Relaxed point defects in Ag2HfTe3 (C2/m)

Each is one defect in a periodic cell, named by the atoms that it adds and removes. Nearby atoms may have rearranged, and its site needn't be the most stable one. Unless it was free, the lattice is the bulk crystal's, which may come from another functional.

One interstitial H atom (Ag16HHf8Te24, charge +1), loosely relaxed in HSE06:
49
Lattice="-0.3986 -8.3983 7.5044 0.3986 -8.3983 -7.5044 10.4705 -6.2988 0.0714" pbc="T T T"
Hf 3.472 -10.523 -6.982
Ag 1.187 -8.495 -6.253
Te 8.769 -14.669 -6.241
Te 5.406 -12.623 -6.053
Te 1.936 -10.587 -4.679
Te 1.937 -6.369 -4.694
Ag 4.533 -14.703 -4.063
Ag 4.578 -10.551 -4.093
Ag 6.321 -12.648 -3.404
Ag 6.233 -8.444 -3.339
H 9.538 -9.657 -2.981
Te 8.968 -16.701 -2.765
Te 8.961 -12.487 -2.79
Te 5.486 -14.689 -1.42
Te 5.48 -10.5 -1.43
Te 5.479 -6.279 -1.441
Ag 9.743 -18.81 -1.191
Ag 9.749 -14.579 -1.198
Te 2.124 -12.633 -1.226
Te 2.128 -8.431 -1.232
Te 2.137 -4.215 -1.221
Ag 9.778 -10.441 -1.142
Hf 7.433 -16.758 -0.475
Hf 7.412 -12.566 -0.494
Hf 7.346 -8.348 -0.384
Hf 3.069 -14.714 0.513
Hf 3.045 -10.533 0.491
Hf 3.046 -6.332 0.501
Te 8.36 -18.869 1.236
Te 8.36 -14.631 1.223
Ag 0.743 -12.698 1.2
Te 8.375 -10.434 1.229
Ag 0.737 -8.501 1.184
Ag 0.783 -4.27 1.234
Te 5.015 -16.802 1.47
Te 5.011 -12.578 1.455
Te 4.988 -8.402 1.469
Te 1.508 -10.585 2.785
Te 1.502 -6.404 2.785
Ag 4.197 -14.677 3.397
Ag 4.139 -10.48 3.442
Ag 5.92 -12.553 4.105
Ag 5.923 -8.398 4.117
Te 8.494 -16.484 4.623
Te 8.566 -12.539 4.74
Te 5.089 -10.488 6.087
Te 1.755 -8.432 6.295
Ag 9.428 -14.55 6.401
Hf 7.022 -12.567 7.033

One interstitial H atom (Ag16HHf8Te24, charge -1), loosely relaxed in HSE06:
49
Lattice="-0.3986 -8.3983 7.5044 0.3986 -8.3983 -7.5044 10.4705 -6.2988 0.0714" pbc="T T T"
Hf 3.441 -10.473 -7.023
Te 8.75 -14.689 -6.228
Ag 1.167 -8.453 -6.241
Te 5.381 -12.611 -6.054
Te 1.929 -10.587 -4.711
Te 1.906 -6.336 -4.659
Ag 4.594 -14.685 -4.117
Ag 4.589 -10.508 -4.105
Ag 6.37 -12.598 -3.415
Ag 6.281 -8.387 -3.404
Te 8.906 -16.67 -2.767
Te 9.029 -12.507 -2.792
Te 5.48 -14.637 -1.438
Te 1.984 -12.643 -1.371
Te 5.496 -10.535 -1.425
Te 5.477 -6.306 -1.401
Ag 9.615 -18.759 -1.156
Ag 9.827 -14.597 -1.179
Ag 9.78 -10.383 -1.194
Te 2.168 -8.583 -1.166
Te 2.153 -4.237 -1.219
Te 2.143 -16.708 -1.145
Hf 7.366 -16.703 -0.476
Hf 7.513 -12.571 -0.501
Hf 7.402 -8.396 -0.455
Hf 3.047 -6.399 0.471
Hf 3.091 -14.398 0.567
Hf 3.072 -10.872 0.569
Te 8.416 -14.663 1.24
Ag 0.452 -12.722 1.247
Te 8.415 -10.466 1.243
Ag 0.81 -8.556 1.235
Ag 0.795 -4.301 1.206
Te 8.196 -18.83 1.267
H 2.72 -12.627 1.255
Te 4.947 -16.733 1.454
Te 5.246 -12.603 1.509
Te 4.96 -8.476 1.454
Te 1.539 -6.412 2.783
Te 1.477 -10.652 2.85
Ag 4.147 -14.628 3.462
Ag 4.115 -10.569 3.459
Ag 5.863 -8.438 4.099
Ag 5.948 -12.59 4.198
Te 8.528 -16.683 4.76
Te 8.585 -12.525 4.793
Te 5.069 -10.489 6.092
Ag 9.382 -14.617 6.38
Hf 7.01 -12.6 7.069
